Computed properties of MnZn11Ga (Cm)

This crystal was derived from MnGa12 (Im-3; itself a constructed crystal) by replacing 91.7% of the Ga by Zn in an ordered pattern.

Method
Structure relaxed by r2SCAN in the program VASP. Relaxed separately: PBEsol (VASP) and the machine-learned potential MACE-MPA-0.

Computing times, on virtual CPUs of a shared AMD EPYC server
Method | k-points | One run
r2SCAN (VASP) | 6×6×6 | not given
PBEsol (VASP) | 6×6×6 | not given
MACE-MPA-0 | n/a | under 1 s on 1 CPU
PBEsol+DMFT (w2dynamics) | 6×6×6 | 11 min on 8 CPUs
One run is the wall time to compute the 13-atom cell from scratch, at fixed geometry with those k-points, plus any analysis of its bands, orbitals and charges, which differs between methods. DMFT's k-points and times are for primitive cells, which can have fewer atoms, and one run covers its bands and all the iterations of its loop.

The cell's proportions changed by 24% as it relaxed. r2SCAN tends to overstate a metal's moments. The formation energy's elemental references include antiferromagnetic fcc Mn. The density of states is a broadened average over interpolated bands, and can be 20% or more from the value at the Fermi level itself. The spins were started parallel, and another order may lie lower.

Structure
data_MnZn11Ga
_symmetry_space_group_name_H-M 'Cm'
_symmetry_Int_Tables_number 8
_cell_length_a 9.735
_cell_length_b 8.389
_cell_length_c 6.88
_cell_angle_alpha 90
_cell_angle_beta 134.77
_cell_angle_gamma 90
loop_
_atom_site_label
_atom_site_fract_x
_atom_site_fract_y
_atom_site_fract_z
Mn1 0.9879 0 0.9918
Zn1 0.6782 0 0.458
Zn2 0.3128 0 0.5203
Ga1 0.6835 0 0.9003
Zn3 0.3118 0 0.1051
Zn4 0.3178 0.2194 0.8217
Zn5 0.193 0.2607 0.1882
Zn6 0.4955 0.3298 0.6813
Zn7 0.0066 0.186 0.3211

Properties
Formation energy (eV/atom): r2SCAN gives 0.042, PBEsol gives 0.049, MACE-MPA-0 gives 0.021
Spin moment per atom (μB): r2SCAN gives 0.21, PBEsol gives 0.13
Volume per atom (Å³): r2SCAN gives 15.34, PBEsol gives 14.92, MACE-MPA-0 gives 15.81
Density of states within 0.4 eV of E_F (states/eV per atom): r2SCAN gives 0.32, PBEsol gives 0.35

It has no band gap in r2SCAN, and the states at the Fermi level are mainly Zn p and Mn d. Dynamical mean-field theory (PBEsol+DMFT in w2dynamics; U = 6 eV and J = 0.76 eV on Mn d) describes the paramagnet at 600 K. Such results depend on U and J. The paramagnet is a metal whose quasiparticles are damped, so its mass enhancement is rough. It has a mass enhancement of 2.8 and unscreened d moments of up to 2.0 μB.

Stability
At 0 K, MACE-MPA-0 finds a vibration that is very soft or unstable. In r2SCAN it is unstable against its elements.